Relaxed structures: R-3m Al4C3(0001) on Fm-3m CaO(100)

6 cells of Al4C3(0001) on 5 of CaO(100), with [1-210] along [011]; the film is strained by +1.8% and −2.1% in the plane and +0.2% along its normal. The learned potential PET-MAD placed the film on the substrate, for up to three pairs of terminations. DFT then relaxed up to 6 Å on each side of the interface, with the rest of the substrate held and the rest of the film rigid, and the same atoms of each slab alone.

The interface (72 Al, 54 C, 40 Ca and 40 O atoms), relaxed in r2SCAN+rVV10:
206
Lattice="3.3892 0 0 0 16.9459 0 0 0 56" pbc="T T F"
Ca 1.695 1.692 6.846
Ca 1.695 5.081 6.846
Ca 1.695 8.47 6.846
Ca 1.695 11.859 6.846
Ca 1.695 15.248 6.846
O 3.389 3.386 6.877
O 3.389 6.775 6.877
O 3.389 10.165 6.877
O 3.389 13.554 6.877
O 3.389 16.943 6.877
Ca 0.001 -0.001 9.212
O 1.694 1.694 9.222
Ca 0.001 3.388 9.212
O 1.694 5.084 9.222
Ca 0.001 6.777 9.212
O 1.694 8.473 9.222
Ca 0.001 10.166 9.212
O 1.694 11.862 9.222
Ca 0.001 13.556 9.212
O 1.694 15.251 9.222
O 0 0 11.604
Ca 1.695 1.695 11.604
O 0 3.389 11.604
Ca 1.695 5.084 11.604
O 0 6.778 11.604
Ca 1.695 8.473 11.604
O 0 10.168 11.604
Ca 1.695 11.862 11.604
O 0 13.557 11.604
Ca 1.695 15.251 11.604
Ca 0 0 14
O 1.695 1.695 14
Ca 0 3.389 14
O 1.695 5.084 14
Ca 0 6.778 14
O 1.695 8.473 14
Ca 0 10.168 14
O 1.695 11.862 14
Ca 0 13.557 14
O 1.695 15.251 14
O 0 0 16.397
Ca 1.695 1.695 16.397
O 0 3.389 16.397
Ca 1.695 5.084 16.397
O 0 6.778 16.397
Ca 1.695 8.473 16.397
O 0 10.168 16.397
Ca 1.695 11.862 16.397
O 0 13.557 16.397
Ca 1.695 15.251 16.397
Ca 0 0 18.793
O 1.695 1.695 18.793
Ca 0 3.389 18.793
O 1.695 5.084 18.793
Ca 0 6.778 18.793
O 1.695 8.473 18.793
Ca 0 10.168 18.793
O 1.695 11.862 18.793
Ca 0 13.557 18.793
O 1.695 15.251 18.793
Ca 1.696 1.693 21.137
O 0.002 3.417 21.19
Ca 1.696 5.068 21.201
O 0.001 6.708 21.225
Ca 1.695 8.47 21.175
O 0.001 10.172 21.151
Ca 1.695 11.855 21.177
O 0 13.618 21.244
Ca 1.696 15.269 21.198
O 0.002 16.91 21.16
O 1.697 1.681 23.349
O 1.693 8.451 23.409
O 1.695 11.874 23.431
Ca 0.005 0.094 23.564
Ca 0.003 3.284 23.588
Ca 3.388 6.798 23.622
Ca 0.002 10.167 23.558
Ca 3.385 13.498 23.618
O 1.701 4.973 23.846
O 1.701 15.39 23.856
Al 1.707 4.765 25.808
Al 1.707 15.762 25.785
Al 0.02 1.784 26.275
C 0.014 16.772 26.263
C 1.714 2.798 26.354
C 0.014 5.599 26.378
Al 1.711 10.252 26.432
Al 0.02 7.498 26.522
Al 0.021 13.025 26.531
C 1.715 13.935 26.504
C 1.715 8.376 26.635
C 0.017 11.123 26.559
Al 0.016 16.787 28.235
Al 1.713 2.795 28.303
Al 0.016 5.464 28.311
Al 1.714 14.088 28.418
Al 1.714 8.363 28.532
Al 0.017 11.152 28.494
C 0.018 1.757 29.298
C 1.712 4.581 29.377
C 0.019 7.399 29.42
C 0.019 13.069 29.387
C 1.712 15.896 29.368
C 1.712 10.246 29.463
Al 1.712 0.816 30.326
Al 0.018 3.6 30.362
Al 1.712 6.402 30.381
Al 0.019 9.264 30.422
Al 1.712 12.138 30.395
Al 0.019 14.968 30.378
C 1.713 0.821 32.292
C 0.018 3.646 32.292
C 1.713 6.47 32.292
C 0.018 9.294 32.292
C 1.713 12.119 32.292
C 0.018 14.943 32.292
Al 0.018 1.731 32.632
Al 1.713 4.556 32.632
Al 0.018 7.38 32.632
Al 1.713 10.204 32.632
Al 0.018 13.028 32.632
Al 1.713 15.853 32.632
Al 1.712 0.829 34.451
Al 0.017 3.653 34.451
Al 1.712 6.477 34.451
Al 0.017 9.302 34.451
Al 1.712 12.126 34.451
Al 0.017 14.95 34.451
C 0.018 1.739 34.79
C 1.712 4.563 34.79
C 0.018 7.388 34.79
C 1.712 10.212 34.79
C 0.018 13.036 34.79
C 1.712 15.86 34.79
Al 0.017 1.766 36.704
Al 1.711 4.59 36.704
Al 0.017 7.414 36.704
Al 1.711 10.239 36.704
Al 0.017 13.063 36.704
Al 1.711 15.887 36.704
C 1.713 0.809 37.698
C 0.019 3.634 37.698
C 1.713 6.458 37.698
C 0.019 9.283 37.698
C 1.713 12.107 37.698
C 0.019 14.931 37.698
Al 1.715 2.678 38.692
Al 0.02 5.503 38.692
Al 1.715 8.327 38.692
Al 0.02 11.151 38.692
Al 1.715 13.976 38.692
Al 0.02 16.8 38.692
C 1.713 2.704 40.606
C 0.018 5.529 40.606
C 1.713 8.353 40.606
C 0.018 11.177 40.606
C 1.713 14.002 40.606
C 0.018 16.826 40.606
Al 1.713 0.79 40.946
Al 0.018 3.614 40.946
Al 1.713 6.438 40.946
Al 0.018 9.263 40.946
Al 1.713 12.087 40.946
Al 0.018 14.911 40.946
Al 1.712 2.712 42.765
Al 0.017 5.536 42.765
Al 1.712 8.36 42.765
Al 0.017 11.185 42.765
Al 1.712 14.009 42.765
Al 0.017 16.833 42.765
C 1.712 0.797 43.103
C 0.018 3.622 43.103
C 1.712 6.446 43.103
C 0.018 9.27 43.103
C 1.712 12.095 43.103
C 0.018 14.919 43.103
Al 1.714 0.808 45.013
Al 0.019 3.632 45.013
Al 1.714 6.456 45.013
Al 0.019 9.281 45.013
Al 1.714 12.105 45.013
Al 0.019 14.929 45.013
C 1.714 2.674 45.996
C 0.02 5.498 45.996
C 1.714 8.323 45.996
C 0.02 11.147 45.996
C 1.714 13.971 45.996
C 0.02 16.796 45.996
Al 0.024 1.715 47.005
Al 1.718 4.539 47.005
Al 0.024 7.363 47.005
Al 1.718 10.188 47.005
Al 0.024 13.012 47.005
Al 1.718 15.836 47.005
C 0.019 1.732 48.947
C 1.714 4.556 48.947
C 0.019 7.381 48.947
C 1.714 10.205 48.947
C 0.019 13.029 48.947
C 1.714 15.854 48.947
Al 1.714 2.643 49.188
Al 0.019 5.468 49.188
Al 1.714 8.292 49.188
Al 0.019 11.116 49.188
Al 1.714 13.941 49.188
Al 0.019 16.765 49.188

The strained slab of R-3m Al4C3(0001) alone (72 Al and 54 C atoms), relaxed in r2SCAN+rVV10:
126
Lattice="3.3892 0 0 0 16.9459 0 0 0 36" pbc="T T F"
Al 0.019 1.781 6.523
Al 1.714 4.606 6.523
Al 0.019 7.43 6.523
Al 1.714 10.254 6.523
Al 0.019 13.079 6.523
Al 1.714 15.903 6.523
C 1.714 2.694 6.749
C 0.019 5.518 6.749
C 1.714 8.342 6.749
C 0.019 11.167 6.749
C 1.714 13.991 6.749
C 0.019 16.816 6.749
Al 1.714 2.714 8.686
Al 0.02 5.538 8.686
Al 1.714 8.363 8.686
Al 0.02 11.187 8.686
Al 1.714 14.011 8.686
Al 0.02 16.835 8.686
C 0.02 1.755 9.687
C 1.714 4.579 9.687
C 0.02 7.404 9.687
C 1.714 10.228 9.687
C 0.02 13.052 9.687
C 1.714 15.876 9.687
Al 1.715 0.795 10.679
Al 0.02 3.62 10.679
Al 1.715 6.444 10.679
Al 0.02 9.268 10.679
Al 1.715 12.093 10.679
Al 0.02 14.917 10.679
C 1.715 0.812 12.592
C 0.021 3.636 12.592
C 1.715 6.46 12.592
C 0.021 9.284 12.592
C 1.715 12.109 12.592
C 0.021 14.933 12.592
Al 0.02 1.721 12.932
Al 1.715 4.546 12.932
Al 0.02 7.37 12.932
Al 1.715 10.194 12.932
Al 0.02 13.019 12.932
Al 1.715 15.843 12.932
Al 1.714 0.819 14.751
Al 0.019 3.643 14.751
Al 1.714 6.468 14.751
Al 0.019 9.292 14.751
Al 1.714 12.116 14.751
Al 0.019 14.941 14.751
C 0.02 1.729 15.089
C 1.714 4.553 15.089
C 0.02 7.378 15.089
C 1.714 10.202 15.089
C 0.02 13.026 15.089
C 1.714 15.851 15.089
Al 0.019 1.756 17.004
Al 1.713 4.58 17.004
Al 0.019 7.405 17.004
Al 1.713 10.229 17.004
Al 0.019 13.053 17.004
Al 1.713 15.878 17.004
C 1.715 0.8 17.998
C 0.021 3.624 17.998
C 1.715 6.448 17.998
C 0.021 9.273 17.998
C 1.715 12.097 17.998
C 0.021 14.921 17.998
Al 1.717 2.668 18.992
Al 0.022 5.493 18.992
Al 1.717 8.317 18.992
Al 0.022 11.141 18.992
Al 1.717 13.966 18.992
Al 0.022 16.79 18.992
C 1.715 2.694 20.906
C 0.021 5.519 20.906
C 1.715 8.343 20.906
C 0.021 11.167 20.906
C 1.715 13.992 20.906
C 0.021 16.816 20.906
Al 1.715 0.78 21.246
Al 0.02 3.604 21.246
Al 1.715 6.429 21.246
Al 0.02 9.253 21.246
Al 1.715 12.077 21.246
Al 0.02 14.902 21.246
Al 1.714 2.702 23.065
Al 0.019 5.526 23.065
Al 1.714 8.351 23.065
Al 0.019 11.175 23.065
Al 1.714 13.999 23.065
Al 0.019 16.823 23.065
C 1.714 0.788 23.403
C 0.02 3.612 23.403
C 1.714 6.436 23.403
C 0.02 9.261 23.403
C 1.714 12.085 23.403
C 0.02 14.909 23.403
Al 1.716 0.798 25.313
Al 0.021 3.622 25.313
Al 1.716 6.447 25.313
Al 0.021 9.271 25.313
Al 1.716 12.095 25.313
Al 0.021 14.919 25.313
C 1.716 2.664 26.296
C 0.022 5.489 26.296
C 1.716 8.313 26.296
C 0.022 11.137 26.296
C 1.716 13.962 26.296
C 0.022 16.786 26.296
Al 0.026 1.705 27.305
Al 1.72 4.529 27.305
Al 0.026 7.353 27.305
Al 1.72 10.178 27.305
Al 0.026 13.002 27.305
Al 1.72 15.826 27.305
C 0.022 1.722 29.247
C 1.716 4.547 29.247
C 0.022 7.371 29.247
C 1.716 10.195 29.247
C 0.022 13.02 29.247
C 1.716 15.844 29.247
Al 1.716 2.634 29.488
Al 0.021 5.458 29.488
Al 1.716 8.282 29.488
Al 0.021 11.107 29.488
Al 1.716 13.931 29.488
Al 0.021 16.755 29.488
